Relaxed structures from a DFT study of NF3 adsorbed on hydroxylated wurtzite ZnO(10-10), with 3.0 terminal OH, 3.0 bridging OH and 3.0 H2O per nm²

They can include metastable forms and reference structures, such as a clean host or a free molecule. Learned potentials proposed many of the starting structures, and made any amorphous part.

A slab (F3H32NO80Zn64), relaxed in r2SCAN+rVV10 with the first 88 atoms held:
180
Lattice="12.9027 0 0 0 10.3924 0 0 0 31" pbc="T T F"
H 1.854 4.167 5.003
H 8.318 4.17 5.008
H 1.847 9.373 5
H 8.319 9.37 5.009
H 6.069 4.037 5.57
H 12.515 4.037 5.569
H 6.075 9.238 5.571
H 12.517 9.236 5.568
O 1.286 4.003 5.761
O 5.088 4.026 5.765
O 7.744 4.007 5.762
O 11.533 4.026 5.764
O 1.282 9.206 5.76
O 5.092 9.226 5.764
O 7.747 9.205 5.763
O 11.533 9.224 5.76
H 4.942 3.122 6.176
H 11.389 3.121 6.174
H 4.946 8.321 6.171
H 11.388 8.32 6.169
H 1.544 2.453 6.562
H 7.999 2.456 6.565
H 1.546 7.647 6.561
H 8.002 7.651 6.565
O 4.84 1.925 7.349
O 11.291 1.925 7.347
Zn 1.596 5.087 7.326
Zn 8.048 5.091 7.327
O 4.841 7.121 7.347
O 11.292 7.121 7.347
Zn 1.595 10.286 7.326
Zn 8.048 10.287 7.33
Zn 4.858 0.016 7.388
Zn 11.307 0.016 7.384
O 1.598 1.899 7.387
O 8.049 1.902 7.389
Zn 4.857 5.213 7.388
Zn 11.308 5.212 7.388
O 1.599 7.095 7.386
O 8.051 7.097 7.39
Zn 3.285 2.573 8.286
Zn 6.37 2.577 8.334
Zn 9.738 2.574 8.288
Zn 12.822 2.575 8.333
O 3.223 4.545 8.29
O 9.675 4.546 8.292
Zn 3.287 7.769 8.285
Zn 6.372 7.772 8.333
Zn 9.739 7.77 8.288
Zn 12.823 7.772 8.332
O 3.223 9.742 8.289
O 9.676 9.742 8.292
O 0.008 4.541 8.365
O 6.46 4.542 8.366
O 0.007 9.737 8.365
O 6.46 9.737 8.367
O 3.217 1.942 10.145
O 9.669 1.943 10.146
O 3.217 7.139 10.144
O 9.669 7.139 10.147
O 0 1.941 10.18
O 6.451 1.942 10.181
Zn 0.002 5.164 10.217
Zn 3.221 5.161 10.169
Zn 6.453 5.164 10.218
Zn 9.673 5.161 10.171
O 0 7.138 10.18
O 6.451 7.138 10.181
Zn 0.001 10.359 10.217
Zn 3.221 10.357 10.169
Zn 6.452 10.36 10.218
Zn 9.673 10.357 10.171
Zn 1.617 2.58 11.08
Zn 4.825 2.575 11.082
Zn 8.068 2.58 11.08
Zn 11.278 2.576 11.082
O 1.624 4.546 11.136
O 4.824 4.545 11.131
O 8.075 4.546 11.136
O 11.277 4.545 11.132
Zn 1.617 7.777 11.079
Zn 4.826 7.771 11.081
Zn 8.068 7.777 11.08
Zn 11.279 7.772 11.082
O 1.623 9.742 11.136
O 4.824 9.74 11.131
O 8.075 9.743 11.136
O 11.276 9.74 11.132
O 4.833 7.147 12.948
O 1.592 7.158 12.942
Zn 1.621 0.009 12.981
O 1.615 1.976 12.959
O 4.842 1.959 12.956
O 8.047 1.965 12.957
O 11.279 1.97 12.957
Zn 1.61 5.191 12.98
Zn 4.843 5.173 12.989
Zn 8.054 5.182 12.991
Zn 11.287 5.196 12.975
O 8.071 7.154 12.96
O 11.279 7.166 12.968
Zn 4.844 10.382 12.983
Zn 8.057 10.386 12.994
Zn 11.281 10.389 12.978
Zn 3.238 2.573 13.919
Zn 6.441 2.567 13.942
Zn 9.654 2.587 13.895
Zn 12.901 2.578 13.891
O 3.214 4.547 13.888
O 6.455 4.548 13.931
O 9.683 4.568 13.918
O 12.895 4.558 13.919
Zn 3.21 7.791 13.859
Zn 6.447 7.763 13.889
Zn 9.67 7.784 13.921
Zn 12.9 7.806 13.891
O 6.451 9.738 13.917
O 0.004 9.777 13.902
O 3.222 9.762 13.907
O 9.675 9.751 13.906
Zn 9.767 0.013 15.75
O 9.66 1.984 15.747
Zn 0.008 5.248 15.731
Zn 3.286 5.167 15.729
Zn 9.677 5.219 15.742
O 3.187 7.134 15.691
Zn 3.307 0.034 15.751
O 6.418 1.948 15.8
O 3.247 1.995 15.78
O 12.895 1.982 15.769
Zn 6.385 5.128 15.812
O 6.441 7.114 15.752
O 0.011 7.186 15.753
O 9.647 7.169 15.813
Zn 6.359 10.388 15.779
Zn 12.849 10.385 15.763
Zn 4.794 7.808 16.602
O 8.072 9.738 16.628
Zn 11.272 2.545 16.708
O 1.597 4.524 16.702
O 8.099 4.481 16.653
O 11.302 4.531 16.707
O 4.795 4.566 16.741
Zn 8.025 7.765 16.696
O 1.623 9.714 16.671
O 4.821 9.702 16.713
O 11.304 9.738 16.716
Zn 1.625 2.515 16.753
Zn 1.625 7.714 16.756
Zn 11.301 7.831 16.772
Zn 8.017 2.44 16.857
Zn 4.887 2.633 16.916
H 1.686 5.104 17.51
H 11.314 5.146 17.505
H 1.62 10.278 17.496
H 8.178 10.271 17.477
H 8.129 4.719 17.623
H 4.754 5.713 17.816
H 11.299 0.526 17.939
H 4.568 0.446 17.962
F 11.402 6.563 18.183
O 8.584 1.24 18.303
O 1.733 1.387 18.31
O 1.996 6.626 18.305
O 4.673 6.627 18.278
O 4.367 1.324 18.389
O 11.141 1.425 18.352
F 6.52 3.028 18.362
H 3.378 1.331 18.526
H 10.137 1.388 18.523
H 3.705 6.673 18.524
O 7.526 7.348 18.592
H 6.562 7.244 18.685
H 7.9 6.461 18.902
H 1.088 1.536 19.006
H 1.365 6.736 19.023
H 8.008 1.397 19.056
F 8.255 5.035 19.143
N 6.513 4.296 19.762
O 6.731 3.742 20.691
